Relaxed point defects in TlNa7Cl8 (Fm-3m)

Each is one defect in a periodic cell, named by the atoms that it adds and removes. Nearby atoms may have rearranged, and its site needn't be the most stable one. Unless it was free, the lattice is the bulk crystal's, which may come from another functional.

Tl in place of one Cl atom (Cl31Na28Tl5, charge +4), relaxed in r2SCAN+rVV10:
64
Lattice="0 11.4152 0 -11.4152 0 0 0 0 11.4152" pbc="T T T"
Cl -5.731 8.77 0.001
Cl -8.372 0.06 0.089
Cl -5.771 2.667 0.073
Cl -11.351 2.934 0.058
Cl -8.646 5.629 0.069
Cl -2.63 5.645 0.066
Cl -11.351 8.332 0.07
Na -0.557 2.669 2.627
Na -8.383 6.25 2.632
Cl -11.122 5.397 2.733
Na -5.644 8.562 2.749
Na -2.852 11.352 2.749
Na -5.61 2.935 2.769
Na -2.9 5.71 2.838
Na 0 8.607 2.841
Na -8.629 11.313 2.789
Cl -3.042 2.811 2.942
Cl -2.844 8.557 2.875
Cl -8.524 8.74 2.943
Cl -11.392 0.045 2.976
Cl -5.744 5.697 2.963
Cl -5.774 0.066 3.054
Tl -9.161 3.427 3.338
Cl -11.107 2.681 5.4
Cl -8.384 5.383 5.382
Na -11.399 0.001 5.644
Na -5.707 5.704 5.626
Cl -8.355 0.047 5.669
Cl -3.06 0.016 5.673
Cl -5.755 2.647 5.665
Na -2.841 2.925 5.741
Cl -3.059 5.696 5.669
Na -2.789 8.503 5.709
Cl -11.401 8.775 5.674
Cl -5.723 8.768 5.672
Tl -5.688 11.399 5.695
Tl -0.059 5.772 5.779
Na -8.634 8.547 5.751
Na -8.451 2.745 6.247
Cl -5.726 0.013 8.318
Cl -11.399 0.073 8.271
Cl -5.788 5.677 8.257
Cl -2.852 2.836 8.517
Cl -8.544 8.555 8.524
Cl -2.859 8.564 8.544
Na -2.809 5.707 8.587
Na -5.694 8.462 8.621
Na 0 8.515 8.601
Na -2.777 11.401 8.618
Cl -8.528 2.812 8.739
Na -5.656 2.923 8.676
Na -0.003 2.857 8.685
Cl -11.364 5.655 8.726
Na -8.568 5.707 8.704
Na -8.637 11.36 8.684
Na -8.56 2.844 11.329
Tl -5.612 5.736 11.299
Tl -0.024 11.321 11.312
Na -5.709 0.001 11.39
Cl -3.061 0.025 11.412
Na -2.894 2.854 11.36
Na -11.368 5.655 11.414
Na -2.803 8.512 11.408
Na -8.563 8.589 11.363

Tl in place of one Cl atom (Cl31Na28Tl5, charge -2), loosely relaxed in r2SCAN+rVV10:
64
Lattice="0 11.4152 0 -11.4152 0 0 0 0 11.4152" pbc="T T T"
Tl -10.621 0.004 -0.001
Na -8.735 2.84 0.012
Cl -8.856 5.632 0.003
Na -2.793 8.593 0.001
Tl -8.006 11.248 0.083
Cl -5.429 0.023 2.684
Cl -0.081 5.701 2.705
Na -2.795 0 2.829
Na -5.764 2.816 2.796
Na -0.016 2.795 2.782
Na -5.779 8.626 2.791
Na 0 8.636 2.785
Cl -2.878 2.898 2.886
Na -8.616 5.676 2.908
Na -2.892 5.709 2.851
Cl -2.878 8.526 2.891
Na -8.841 0.005 2.973
Cl -8.595 2.996 3.031
Cl -5.71 5.703 3.012
Cl -0.213 0.01 3.13
Cl -8.602 8.35 3.051
Tl -5.819 -0.001 5.663
Cl -2.844 0.005 5.707
Na -0.145 0.001 5.714
Cl -0.072 2.711 5.708
Na -8.614 2.868 5.718
Na -2.886 2.853 5.707
Cl -5.705 3.015 5.706
Tl -11.409 5.712 5.705
Cl -8.393 5.678 5.718
Na -5.721 5.71 5.704
Cl -3.02 5.709 5.707
Cl -5.714 8.402 5.709
Na -8.623 8.511 5.722
Na -2.894 8.565 5.707
Cl -0.084 8.713 5.706
Cl -8.857 11.405 5.74
Cl -0.194 0.009 8.292
Cl -8.587 2.984 8.414
Cl -5.707 5.706 8.399
Cl -8.605 8.36 8.393
Na -8.78 0 8.531
Cl -2.874 2.897 8.521
Na -8.616 5.676 8.516
Cl -2.877 8.53 8.518
Cl -5.462 0.022 8.638
Na -2.796 0.013 8.561
Na -5.766 2.816 8.598
Na -0.005 2.79 8.632
Na -2.887 5.709 8.563
Na -5.775 8.624 8.609
Na -0.012 8.637 8.622
Cl -0.075 5.7 8.704
Cl -2.533 0.028 11.397
Na -5.161 0.086 11.356
Cl -5.481 2.8 11.401
Na -2.804 2.865 11.407
Cl -0.191 3.109 11.413
Cl -2.847 5.708 11.412
Na -0.141 5.684 11.413
Tl -5.823 5.78 11.413
Cl -0.217 8.269 11.41
Na -8.871 8.387 11.413
Cl -5.417 8.762 11.402

Tl in place of one Cl atom (Cl31Na28Tl5, charge -4), relaxed in r2SCAN+rVV10:
64
Lattice="0 11.4152 0 -11.4152 0 0 0 0 11.4152" pbc="T T T"
Na -2.8 8.614 0.007
Na -8.443 3.026 0.075
Tl -5.936 5.481 0.225
Tl -10.674 0.744 0.76
Cl -0.34 5.898 2.365
Cl -5.514 11.105 2.389
Na -5.809 2.962 2.684
Na -0.283 2.992 2.7
Na -8.382 5.656 2.671
Na -8.383 11.211 2.718
Cl -3.01 2.852 2.843
Cl -8.556 8.453 2.84
Na -2.889 5.764 2.926
Na -5.652 8.534 2.907
Cl -2.905 8.517 2.852
Na -0.086 8.473 2.915
Na -2.931 11.32 2.912
Tl -8.769 2.703 3.031
Cl -5.522 5.897 3.204
Cl -0.356 11.055 3.25
Tl -10.611 4.907 4.924
Tl -6.409 0.694 5.03
Cl -2.788 5.747 5.722
Cl -5.671 8.621 5.719
Na -2.846 8.575 5.713
Na -2.937 2.797 5.768
Na -8.625 8.47 5.767
Cl -0.071 8.5 5.773
Cl -2.925 11.351 5.764
Na -8.306 3.046 5.934
Na -5.446 5.95 5.873
Na -0.169 11.245 5.874
Cl -0.372 2.451 6.036
Cl -5.498 3.328 6.031
Cl -8.056 5.908 6.044
Cl -8.952 11.048 6.044
Na -2.794 5.699 8.497
Cl -0.031 5.749 8.5
Na -5.723 8.617 8.505
Cl -5.676 11.405 8.506
Na -2.846 11.413 8.547
Na -5.651 2.799 8.592
Na -0.077 2.796 8.615
Cl -2.9 2.853 8.601
Na -8.672 5.767 8.584
Cl -5.618 5.793 8.598
Cl -8.565 8.526 8.602
Cl -2.864 8.559 8.567
Na -0.004 8.579 8.555
Na -8.616 11.35 8.634
Cl -0.058 11.361 8.62
Cl -8.55 2.868 8.679
Cl -5.521 2.506 11.229
Cl -0.316 3.328 11.199
Cl -8.916 5.913 11.219
Na -0.164 5.944 11.168
Cl -8.079 11.103 11.214
Na -5.468 11.26 11.181
Cl -2.892 5.786 11.326
Cl -5.627 8.533 11.337
Na -2.879 2.799 11.357
Na -8.656 8.547 11.359
Cl -0.03 8.616 11.379
Cl -2.8 11.399 11.382

Tl in place of one Cl atom (Cl31Na28Tl5, charge +1, atomic moments summing to 0.3 μB), relaxed in r2SCAN+rVV10:
64
Lattice="0 11.4152 0 -11.4152 0 0 0 0 11.4152" pbc="T T T"
Cl -8.756 5.609 0.031
Na -0.048 5.679 0.003
Na -2.85 8.565 0
Tl -11.095 11.401 0.014
Cl -0.096 8.417 0.055
Na -8.778 8.194 0.171
Tl -7.963 11.184 0.204
Cl -5.83 0.055 2.431
Cl -8.599 2.659 2.731
Cl -0.049 5.657 2.686
Cl -2.894 2.833 2.824
Na -0.056 2.812 2.826
Na -5.734 2.875 2.801
Cl -2.966 8.572 2.846
Na -2.848 0.002 2.853
Na -8.62 5.591 2.925
Na -2.913 5.695 2.857
Na -5.793 8.528 2.884
Na -0.097 8.5 2.917
Cl -5.779 5.679 3
Cl -8.633 8.411 3.001
Cl -0.085 11.36 2.995
Na -8.75 11.241 3.204
Tl -5.708 0.014 5.53
Cl -2.719 0.005 5.677
Cl -11.41 2.672 5.666
Na -8.573 2.852 5.691
Na -2.857 2.867 5.683
Cl -5.736 3.013 5.665
Cl -8.434 5.668 5.749
Na -5.735 5.711 5.704
Cl -3.06 5.72 5.695
Tl -0.055 5.7 5.714
Cl -5.78 8.416 5.736
Na -2.912 8.559 5.72
Na -0.046 11.411 5.733
Na -8.62 8.491 5.822
Cl -0.047 8.728 5.76
Cl -8.753 11.382 5.796
Cl -11.393 0.03 8.443
Na -8.512 0.111 8.404
Cl -5.736 5.751 8.402
Na -2.744 0.03 8.452
Cl -8.562 2.888 8.524
Na -5.697 2.925 8.491
Cl -2.84 2.88 8.535
Na -0.005 2.891 8.523
Na -2.858 5.733 8.548
Na -5.726 8.615 8.539
Cl -5.604 0.07 8.563
Na -8.575 5.719 8.565
Cl -2.891 8.592 8.58
Na -0.057 8.587 8.603
Cl -11.411 5.75 8.742
Cl -8.597 8.689 8.762
Na -5.079 0.238 11.181
Cl -5.603 2.852 11.346
Na -8.509 3.003 11.305
Cl -2.545 0.019 11.398
Cl -11.394 2.97 11.384
Na -2.743 2.963 11.385
Cl -2.722 5.738 11.41
Tl -5.716 5.886 11.402
Cl -5.81 8.983 11.358

Tl in place of one Cl atom (Cl31Na28Tl5, charge +3, atomic moments summing to 0.8 μB), relaxed in r2SCAN+rVV10:
64
Lattice="0 11.4152 0 -11.4152 0 0 0 0 11.4152" pbc="T T T"
Cl -3.046 0.023 0.006
Na -11.367 5.655 0.005
Cl -5.731 8.755 0.013
Cl -8.395 0.069 0.078
Cl -5.78 2.686 0.068
Cl -11.346 2.942 0.063
Cl -8.654 5.628 0.073
Cl -2.62 5.648 0.065
Cl -11.356 8.324 0.067
Na -0.547 2.646 2.631
Na -8.355 6.247 2.64
Cl -11.111 5.394 2.723
Na -5.601 2.887 2.797
Na -2.917 5.715 2.847
Na -5.646 8.599 2.799
Na -0.005 8.629 2.849
Na -8.59 11.303 2.802
Na -2.894 11.353 2.798
Cl -5.782 0.071 2.868
Cl -3.028 2.844 2.899
Cl -2.832 8.542 2.865
Cl -8.556 8.729 2.901
Cl -11.377 0.042 2.964
Cl -5.745 5.678 2.961
Tl -9.157 3.437 3.377
Cl -11.098 2.694 5.379
Cl -8.402 5.382 5.371
Cl -8.526 0.058 5.648
Cl -5.766 2.816 5.649
Na -5.711 5.692 5.647
Na -11.4 0.004 5.65
Cl -2.83 0.028 5.672
Na -2.916 2.896 5.723
Cl -3.049 5.685 5.672
Cl -5.737 8.537 5.67
Na -2.811 8.519 5.715
Na -8.604 8.626 5.727
Cl -11.393 8.758 5.673
Tl -5.656 11.363 5.714
Tl -0.049 5.758 5.772
Na -8.408 2.7 6.238
Cl -11.39 0.071 8.295
Cl -5.783 5.672 8.291
Cl -5.726 0.017 8.534
Cl -2.84 2.855 8.528
Cl -8.562 8.545 8.532
Na -5.656 2.884 8.644
Na -2.839 5.71 8.576
Na -5.698 8.509 8.582
Na -0.004 8.544 8.576
Cl -2.849 8.553 8.557
Na -2.805 11.404 8.58
Cl -8.56 2.845 8.729
Na -0.011 2.857 8.684
Cl -11.37 5.661 8.741
Na -8.566 5.713 8.693
Na -8.6 11.363 8.657
Na -8.553 2.84 11.308
Tl -5.614 5.736 11.317
Tl -0.029 11.317 11.319
Na -5.709 0.002 11.397
Na -2.911 2.85 11.364
Na -2.814 8.519 11.413
Na -8.56 8.612 11.371

Tl in place of one Cl atom (Cl31Na28Tl5, charge -1, atomic moments summing to 1.1 μB), loosely relaxed in r2SCAN+rVV10:
64
Lattice="0 11.4152 0 -11.4152 0 0 0 0 11.4152" pbc="T T T"
Na -2.847 2.814 0.003
Cl -8.781 5.691 0.003
Cl -0.078 8.319 0
Na -8.629 8.4 0.002
Na -2.824 8.622 0
Tl -11.325 11.393 0.011
Tl -8.401 11.399 0.012
Cl -5.601 0.006 2.734
Cl -0.024 5.7 2.697
Na -2.826 -0.001 2.793
Na -11.413 2.798 2.813
Na -5.709 2.846 2.834
Na -2.861 5.708 2.845
Na -5.708 8.586 2.819
Na -0.003 8.593 2.805
Cl -8.566 2.936 2.945
Cl -2.856 2.87 2.866
Na -8.575 5.703 2.9
Cl -8.567 8.466 2.945
Cl -2.854 8.549 2.865
Cl -5.705 5.712 3.016
Na -8.632 11.413 3.006
Cl -0.08 11.408 3.086
Tl -5.731 0.001 5.703
Cl -2.754 0.003 5.705
Cl -0.024 2.696 5.711
Na -8.567 2.886 5.705
Na -2.867 2.851 5.705
Cl -5.703 3.023 5.703
Cl -8.401 5.703 5.708
Na -5.721 5.71 5.704
Cl -3.022 5.71 5.704
Tl -0.006 5.705 5.708
Cl -5.706 8.398 5.701
Na -8.578 8.515 5.711
Na -2.863 8.568 5.707
Cl -0.025 8.714 5.709
Cl -8.781 11.408 5.718
Na -0.066 11.413 5.727
Na -8.622 0.004 8.432
Cl -5.704 5.709 8.391
Cl -0.085 11.411 8.354
Cl -8.565 2.94 8.472
Cl -2.861 2.869 8.543
Na -8.572 5.709 8.52
Cl -8.567 8.467 8.476
Cl -2.855 8.548 8.544
Na -5.709 2.842 8.568
Na -0.004 2.799 8.603
Na -2.868 5.708 8.564
Na -11.412 8.594 8.614
Na -5.71 8.578 8.567
Na -2.847 11.411 8.599
Cl -5.625 0.001 8.675
Cl -0.025 5.697 8.715
Na -5.575 0.002 11.413
Cl -3.048 0.013 11.403
Cl -5.627 2.74 11.411
Na -8.621 2.981 11.411
Cl -0.086 3.053 11.413
Tl -5.732 5.711 11.412
Cl -2.754 5.707 11.411
Na -0.064 5.68 11.414
Cl -5.597 8.681 11.405

Tl in place of one Cl atom (Cl31Na28Tl5, charge -3, atomic moments summing to 0.3 μB), relaxed in r2SCAN+rVV10:
64
Lattice="0 11.4152 0 -11.4152 0 0 0 0 11.4152" pbc="T T T"
Na -8.557 2.882 0.062
Tl -5.84 5.577 0.127
Tl -10.852 0.576 0.62
Cl -0.341 5.936 2.401
Cl -5.499 11.119 2.435
Na -0.276 3.138 2.548
Na -8.322 11.218 2.628
Na -5.813 2.855 2.84
Cl -2.99 2.866 2.831
Na -8.503 5.669 2.795
Cl -8.55 8.465 2.839
Cl -2.91 8.523 2.842
Na -2.937 5.767 2.91
Na -5.658 8.501 2.887
Na -0.078 8.512 2.915
Na -2.885 11.355 2.867
Tl -8.837 2.665 3.084
Cl -5.629 5.798 3.155
Cl -0.298 11.101 3.253
Tl -10.767 5.004 5.064
Tl -6.241 0.501 5.211
Cl -2.814 5.749 5.7
Cl -5.668 8.594 5.696
Na -2.831 8.565 5.707
Cl -2.915 11.369 5.745
Na -2.876 2.847 5.764
Na -5.481 5.914 5.832
Na -8.618 8.519 5.766
Cl -0.046 8.497 5.758
Na -8.22 3.1 5.93
Na -0.161 11.231 5.883
Cl -0.306 2.435 5.998
Cl -5.465 3.281 6.021
Cl -8.103 5.931 6.022
Cl -8.937 11.116 5.988
Cl -5.674 0.016 8.534
Na -2.785 5.708 8.488
Cl 0 5.752 8.521
Na -11.41 8.57 8.546
Na -5.707 8.63 8.491
Na -2.831 0.002 8.553
Na -5.646 2.839 8.639
Na -0.059 2.842 8.574
Cl -2.898 2.862 8.6
Na -8.631 5.765 8.619
Cl -5.615 5.798 8.559
Cl -8.551 8.525 8.606
Cl -2.855 8.568 8.558
Na -8.622 11.358 8.595
Cl -0.04 11.373 8.62
Cl -8.542 2.872 8.663
Cl -0.324 3.289 11.166
Na -0.13 5.918 11.192
Cl -8.131 11.118 11.198
Na -5.503 11.289 11.214
Cl -5.633 2.553 11.332
Cl -8.866 5.803 11.322
Cl -2.861 5.793 11.318
Cl -5.625 8.567 11.331
Cl -2.828 0.004 11.379
Na -2.936 2.801 11.353
Na -8.62 8.508 11.374
Na -2.784 8.628 11.411
Cl 0.001 8.595 11.377

Tl in place of one Na atom (Cl32Na27Tl5, charge +2), relaxed in r2SCAN+rVV10:
64
Lattice="0 11.4152 0 -11.4152 0 0 0 0 11.4152" pbc="T T T"
Cl -8.365 0.01 0.016
Cl -3.053 0.01 0.009
Na -8.585 8.555 0.003
Na -2.838 8.557 0.001
Tl -0.003 0.045 0.072
Cl 0.001 5.947 2.626
Na -5.704 2.951 2.743
Tl -11.407 2.904 2.809
Na -8.562 5.75 2.803
Na -2.853 5.753 2.806
Na -5.708 8.505 2.775
Na 0 8.568 2.819
Na -8.62 11.394 2.797
Na -2.797 11.397 2.799
Cl -8.342 2.819 2.882
Cl -3.064 2.821 2.881
Cl -8.512 8.592 2.881
Cl -2.9 8.595 2.879
Cl -5.706 5.743 3.039
Cl -5.706 11.393 3.076
Cl -11.41 11.207 3.161
Cl -5.706 2.623 5.725
Na -8.619 2.909 5.726
Na -2.794 2.908 5.726
Tl 0 5.63 5.657
Cl -8.364 5.683 5.687
Na -5.707 5.7 5.683
Cl -3.05 5.69 5.689
Na -8.631 8.452 5.71
Na -2.788 8.461 5.709
Cl -5.708 8.763 5.709
Cl -8.353 11.399 5.718
Tl -5.706 11.408 5.709
Cl -3.062 11.4 5.718
Cl -0.002 8.659 5.752
Na -11.407 11.316 5.802
Cl -11.41 2.541 5.921
Cl -5.709 5.701 8.342
Cl -5.709 11.405 8.351
Cl -8.513 2.821 8.526
Cl -2.901 2.823 8.524
Cl -8.522 8.583 8.533
Cl -2.895 8.582 8.533
Cl -0.003 11.358 8.459
Na -2.792 -0.001 8.645
Na -5.707 2.922 8.618
Na 0 2.873 8.561
Na -8.583 5.706 8.566
Na -2.836 5.704 8.566
Cl -0.002 5.738 8.634
Na -11.413 8.53 8.572
Na -5.707 8.482 8.623
Na -8.63 0 8.659
Cl 0 3.076 11.182
Na -0.002 5.773 11.342
Na -5.708 0.002 11.4
Cl -5.707 2.654 11.373
Na -8.562 2.888 11.363
Na -2.854 2.89 11.362
Cl -8.717 5.711 11.404
Tl -5.708 5.711 11.402
Cl -2.701 5.713 11.404
Cl -0.002 8.482 11.369
Cl -5.71 8.765 11.409
